Relaxed structures from a DFT study of Ru(dmbd)(CO) adsorbed on Ru/Si-terminated CsCl-type RuSi(110)

They can include metastable forms and reference structures, such as a clean host or a free molecule. Learned potentials proposed many of the starting structures, and made any amorphous part.

A slab (C7H10ORu33Si32), relaxed in rev-vdW-DF2 with the first 32 atoms held:
83
Lattice="10.1525 0 0 -3.3842 9.5719 0 0 0 25" pbc="T T F"
Ru 0.846 1.196 6
Si 3.384 1.196 6
Ru 5.922 1.196 6
Si 8.46 1.196 6
Si 0 3.59 6
Ru 2.538 3.59 6
Si 5.076 3.59 6
Ru 7.614 3.59 6
Ru -0.846 5.982 6
Si 1.692 5.982 6
Ru 4.23 5.982 6
Si 6.768 5.982 6
Si -1.692 8.375 6
Ru 0.846 8.375 6
Si 3.384 8.375 6
Ru 5.922 8.375 6
Si 0 0 8.072
Ru 2.538 0 8.072
Si 5.076 0 8.072
Ru 7.614 0 8.072
Ru -0.846 2.393 8.072
Si 1.692 2.393 8.072
Ru 4.23 2.393 8.072
Si 6.768 2.393 8.072
Si -1.692 4.786 8.072
Ru 0.846 4.786 8.072
Si 3.384 4.786 8.072
Ru 5.922 4.786 8.072
Ru -2.538 7.179 8.072
Si 0 7.179 8.072
Ru 2.538 7.179 8.072
Si 5.076 7.179 8.072
Ru 0.847 1.188 10.096
Ru 5.947 1.18 10.108
Ru 2.531 3.594 10.082
Ru 7.618 3.584 10.087
Ru -0.843 5.981 10.089
Ru 4.239 5.984 10.096
Ru 0.852 8.374 10.087
Ru 5.876 8.409 10.145
Si 3.381 1.205 10.169
Si 8.468 1.209 10.19
Si 0.003 3.592 10.179
Si 5.068 3.591 10.169
Si 1.691 5.979 10.179
Si 6.774 5.979 10.18
Si -1.687 8.372 10.18
Si 3.375 8.364 10.191
Ru 2.572 0.009 12.115
Ru -0.827 2.401 12.121
Ru 4.21 2.407 12.112
Ru 0.847 4.785 12.127
Ru 5.926 4.752 12.116
Ru -2.538 7.179 12.116
Ru 2.537 7.158 12.122
Si 5.051 0.012 12.227
Si 6.749 2.412 12.227
Si 0.099 0.042 12.271
Ru 7.509 0.073 12.279
Si 1.701 2.403 12.295
Si -1.693 4.796 12.269
Si 3.378 4.774 12.295
Si 5.071 7.074 12.272
Si -0.009 7.177 12.27
Ru 5.702 8.539 14.129
C 7.437 0.114 14.34
H 5.302 5.878 15.15
H 1.247 0.329 15.161
O 6.771 0.566 15.212
H 7.04 6.437 15.204
H -2.003 8.08 15.209
C 5.988 6.717 15.3
C -2.657 8.95 15.306
C 5.572 7.754 16.196
C 6.376 8.944 16.199
H -0.297 1.485 16.561
H 3.655 6.859 16.557
C 9.421 0.584 17.015
C 4.314 7.616 17.003
H 8.342 0.738 17.13
H 3.758 8.557 17.09
H 9.859 0.475 18.022
H 4.572 7.274 18.02

A slab (C7H10ORu33Si32), relaxed in rev-vdW-DF2 with the first 32 atoms held:
83
Lattice="10.1525 0 0 -3.3842 9.5719 0 0 0 25" pbc="T T F"
Ru 0.846 1.196 6
Si 3.384 1.196 6
Ru 5.922 1.196 6
Si 8.46 1.196 6
Si 0 3.59 6
Ru 2.538 3.59 6
Si 5.076 3.59 6
Ru 7.614 3.59 6
Ru -0.846 5.982 6
Si 1.692 5.982 6
Ru 4.23 5.982 6
Si 6.768 5.982 6
Si -1.692 8.375 6
Ru 0.846 8.375 6
Si 3.384 8.375 6
Ru 5.922 8.375 6
Si 0 0 8.072
Ru 2.538 0 8.072
Si 5.076 0 8.072
Ru 7.614 0 8.072
Ru -0.846 2.393 8.072
Si 1.692 2.393 8.072
Ru 4.23 2.393 8.072
Si 6.768 2.393 8.072
Si -1.692 4.786 8.072
Ru 0.846 4.786 8.072
Si 3.384 4.786 8.072
Ru 5.922 4.786 8.072
Ru -2.538 7.179 8.072
Si 0 7.179 8.072
Ru 2.538 7.179 8.072
Si 5.076 7.179 8.072
Ru 0.847 1.188 10.096
Ru 5.946 1.18 10.108
Ru 2.531 3.595 10.082
Ru 7.618 3.584 10.087
Ru -0.844 5.981 10.089
Ru 4.239 5.984 10.096
Ru 0.852 8.374 10.086
Ru 5.876 8.408 10.145
Si 3.381 1.205 10.169
Si 8.468 1.209 10.191
Si 0.003 3.592 10.179
Si 5.068 3.591 10.169
Si 1.691 5.979 10.179
Si 6.774 5.979 10.181
Si -1.687 8.372 10.18
Si 3.375 8.364 10.19
Ru 2.572 0.009 12.115
Ru -0.827 2.401 12.122
Ru 4.21 2.408 12.112
Ru 0.847 4.786 12.127
Ru 5.926 4.753 12.116
Ru -2.538 7.179 12.116
Ru 2.538 7.159 12.121
Si 5.053 0.012 12.228
Si 6.749 2.414 12.226
Si 0.099 0.041 12.268
Ru 7.51 0.076 12.278
Si 1.702 2.404 12.295
Si -1.693 4.795 12.271
Si 3.378 4.775 12.296
Si 5.069 7.073 12.275
Si -0.009 7.177 12.269
Ru 5.698 8.536 14.128
C 7.453 0.138 14.338
H 1.33 0.2 15.129
O 6.81 0.624 15.21
H 5.152 5.917 15.181
H 6.921 6.371 15.219
H -2.031 7.947 15.197
C 5.888 6.714 15.318
C -2.631 8.856 15.289
C 5.54 7.784 16.205
C 6.41 8.926 16.188
H -0.12 1.459 16.526
H 3.57 7.021 16.584
C 9.525 0.598 16.983
C 4.288 7.724 17.029
H 8.457 0.828 17.07
H 3.799 8.698 17.14
H 9.932 0.473 18.001
H 4.538 7.349 18.037

A slab (C7H10ORu33Si32), relaxed in rev-vdW-DF2 with the first 32 atoms held:
83
Lattice="10.1525 0 0 -3.3842 9.5719 0 0 0 25" pbc="T T F"
Ru 0.846 1.196 6
Si 3.384 1.196 6
Ru 5.922 1.196 6
Si 8.46 1.196 6
Si 0 3.59 6
Ru 2.538 3.59 6
Si 5.076 3.59 6
Ru 7.614 3.59 6
Ru -0.846 5.982 6
Si 1.692 5.982 6
Ru 4.23 5.982 6
Si 6.768 5.982 6
Si -1.692 8.375 6
Ru 0.846 8.375 6
Si 3.384 8.375 6
Ru 5.922 8.375 6
Si 0 0 8.072
Ru 2.538 0 8.072
Si 5.076 0 8.072
Ru 7.614 0 8.072
Ru -0.846 2.393 8.072
Si 1.692 2.393 8.072
Ru 4.23 2.393 8.072
Si 6.768 2.393 8.072
Si -1.692 4.786 8.072
Ru 0.846 4.786 8.072
Si 3.384 4.786 8.072
Ru 5.922 4.786 8.072
Ru -2.538 7.179 8.072
Si 0 7.179 8.072
Ru 2.538 7.179 8.072
Si 5.076 7.179 8.072
Ru 0.863 1.178 10.101
Ru 5.922 1.181 10.091
Ru 2.541 3.582 10.085
Ru 7.607 3.592 10.082
Ru -0.841 5.975 10.097
Ru 4.228 5.983 10.089
Ru 0.797 8.4 10.138
Ru 5.925 8.37 10.099
Si 3.398 1.21 10.194
Si 8.456 1.2 10.175
Si -0.007 3.586 10.171
Si 5.087 3.598 10.173
Si 1.708 5.982 10.18
Si 6.773 5.987 10.183
Si -1.708 8.371 10.192
Si 3.384 8.382 10.188
Ru 7.636 0.013 12.13
Ru 4.276 2.415 12.113
Ru 9.283 2.406 12.113
Ru 0.868 4.752 12.118
Ru 5.929 4.808 12.123
Ru -2.51 7.176 12.139
Ru 2.539 7.195 12.123
Si 1.67 2.423 12.217
Si 0.007 7.072 12.189
Si 10.138 0.011 12.261
Ru 2.466 0.126 12.252
Si 6.773 2.404 12.288
Si 3.389 4.799 12.257
Si 8.444 4.762 12.279
Si 5.079 7.189 12.259
Si 5.129 0.012 12.354
Ru 0.442 8.299 14.161
C 2.639 0.329 14.32
O 2.257 1.091 15.144
H 0.831 4.897 15.083
H 2.826 5.602 15.145
H 3.845 7.064 15.146
H 2.912 9.253 15.344
H -0.849 5.241 15.557
C 1.935 8.867 15.646
C 3.012 6.558 15.651
C 1.801 7.444 15.728
C 0.202 5.428 15.814
C 0.478 6.905 15.867
H -1.609 7.468 15.943
C -0.587 7.849 16.02
H 1.366 9.539 16.293
H 3.333 6.332 16.684
H -0.48 8.719 16.671
H 0.392 4.981 16.807

A slab (C7H10ORu33Si32), relaxed in rev-vdW-DF2 with the first 32 atoms held:
83
Lattice="10.1525 0 0 -3.3842 9.5719 0 0 0 25" pbc="T T F"
Ru 0.846 1.196 6
Si 3.384 1.196 6
Ru 5.922 1.196 6
Si 8.46 1.196 6
Si 0 3.59 6
Ru 2.538 3.59 6
Si 5.076 3.59 6
Ru 7.614 3.59 6
Ru -0.846 5.982 6
Si 1.692 5.982 6
Ru 4.23 5.982 6
Si 6.768 5.982 6
Si -1.692 8.375 6
Ru 0.846 8.375 6
Si 3.384 8.375 6
Ru 5.922 8.375 6
Si 0 0 8.072
Ru 2.538 0 8.072
Si 5.076 0 8.072
Ru 7.614 0 8.072
Ru -0.846 2.393 8.072
Si 1.692 2.393 8.072
Ru 4.23 2.393 8.072
Si 6.768 2.393 8.072
Si -1.692 4.786 8.072
Ru 0.846 4.786 8.072
Si 3.384 4.786 8.072
Ru 5.922 4.786 8.072
Ru -2.538 7.179 8.072
Si 0 7.179 8.072
Ru 2.538 7.179 8.072
Si 5.076 7.179 8.072
Ru 5.904 1.224 10.11
Ru 2.574 3.575 10.108
Ru 7.639 3.573 10.11
Ru -0.849 5.985 10.081
Ru 4.228 5.987 10.08
Ru 0.853 8.378 10.082
Ru 5.934 8.388 10.089
Ru 0.81 1.238 10.158
Si 3.389 1.179 10.22
Si 8.451 1.185 10.201
Si -0.005 3.602 10.187
Si 5.084 3.602 10.186
Si 1.693 5.99 10.168
Si 6.758 5.984 10.162
Si -1.699 8.364 10.177
Si 3.385 8.367 10.172
Ru 0.855 4.806 12.1
Ru 5.905 4.806 12.11
Ru 7.594 7.137 12.117
Ru 2.537 7.163 12.125
Ru -0.832 9.497 12.12
Ru 4.224 9.534 12.115
Ru 4.231 2.357 12.244
Si 6.724 2.389 12.237
Si 1.77 2.468 12.191
Si -1.696 4.812 12.238
Si 3.4 4.79 12.249
Si 1.695 9.534 12.221
Ru 9.171 2.457 12.3
Si -0.012 7.162 12.28
Si 5.059 7.168 12.311
Si 6.772 9.482 12.31
Ru 0.84 1.482 14.03
C 9.195 2.364 14.325
C 3.944 2.164 14.485
H 4.35 1.172 14.712
H -0.579 9.264 14.691
H 4.658 2.93 14.82
H 2.798 4.526 14.878
C 2.637 2.389 15.164
C 1.929 0.052 15.25
O 8.572 2.565 15.314
C 2.396 3.812 15.611
H -2.046 8.817 15.692
H 1.335 4.049 15.765
C 1.931 1.338 15.868
H 2.926 3.989 16.566
C 1.18 1.584 17.152
H 0.644 2.54 17.164
H 0.45 0.783 17.334
H 1.893 1.589 17.996

A slab (C7H10ORu33Si32), relaxed in rev-vdW-DF2 with the first 32 atoms held:
83
Lattice="10.1525 0 0 -3.3842 9.5719 0 0 0 25" pbc="T T F"
Ru 0.846 1.196 6
Si 3.384 1.196 6
Ru 5.922 1.196 6
Si 8.46 1.196 6
Si 0 3.59 6
Ru 2.538 3.59 6
Si 5.076 3.59 6
Ru 7.614 3.59 6
Ru -0.846 5.982 6
Si 1.692 5.982 6
Ru 4.23 5.982 6
Si 6.768 5.982 6
Si -1.692 8.375 6
Ru 0.846 8.375 6
Si 3.384 8.375 6
Ru 5.922 8.375 6
Si 0 0 8.072
Ru 2.538 0 8.072
Si 5.076 0 8.072
Ru 7.614 0 8.072
Ru -0.846 2.393 8.072
Si 1.692 2.393 8.072
Ru 4.23 2.393 8.072
Si 6.768 2.393 8.072
Si -1.692 4.786 8.072
Ru 0.846 4.786 8.072
Si 3.384 4.786 8.072
Ru 5.922 4.786 8.072
Ru -2.538 7.179 8.072
Si 0 7.179 8.072
Ru 2.538 7.179 8.072
Si 5.076 7.179 8.072
Ru 0.863 1.189 10.077
Ru 5.921 1.187 10.098
Ru 2.541 3.595 10.086
Ru 7.614 3.591 10.068
Ru -0.833 5.996 10.093
Ru 4.21 5.999 10.098
Ru 5.922 8.373 10.083
Si 3.387 1.212 10.195
Si 8.461 1.204 10.159
Si -0.009 3.589 10.163
Si 5.087 3.582 10.178
Si 1.686 5.986 10.226
Si 6.776 5.97 10.172
Si -1.71 8.356 10.189
Ru 0.865 8.37 10.179
Si 3.376 8.369 10.232
Ru 7.658 0.031 12.12
Ru 4.241 2.412 12.124
Ru 9.294 2.397 12.104
Ru 0.813 4.744 12.121
Ru 5.931 4.777 12.108
Ru 7.6 7.141 12.117
Ru 2.434 0.046 12.177
Si 10.144 0.005 12.232
Si 1.672 2.4 12.229
Si 3.388 4.763 12.206
Si 5.098 7.178 12.205
Si 5.167 0.078 12.286
Si 6.791 2.43 12.312
Si 8.437 4.75 12.309
Si -0.006 7.13 12.296
Ru 2.614 7.102 12.282
Ru 0.764 8.624 14.082
C 2.45 0.016 14.319
C 3.241 6.649 14.441
H 3.327 5.568 14.608
H 4.213 7.116 14.632
H 4.03 9.261 14.592
O 1.668 0.375 15.132
H 1.007 5.404 15.063
C 2.134 7.243 15.184
C 3.531 9.38 15.574
H 6.727 0.881 15.717
C 2.253 8.593 15.683
C 1.129 6.254 15.754
H 0.127 6.666 15.941
C 1.073 9.2 16.182
H 4.251 9.049 16.342
H 4.481 0.69 16.434
H 1.512 5.862 16.714
H 0.308 8.628 16.709
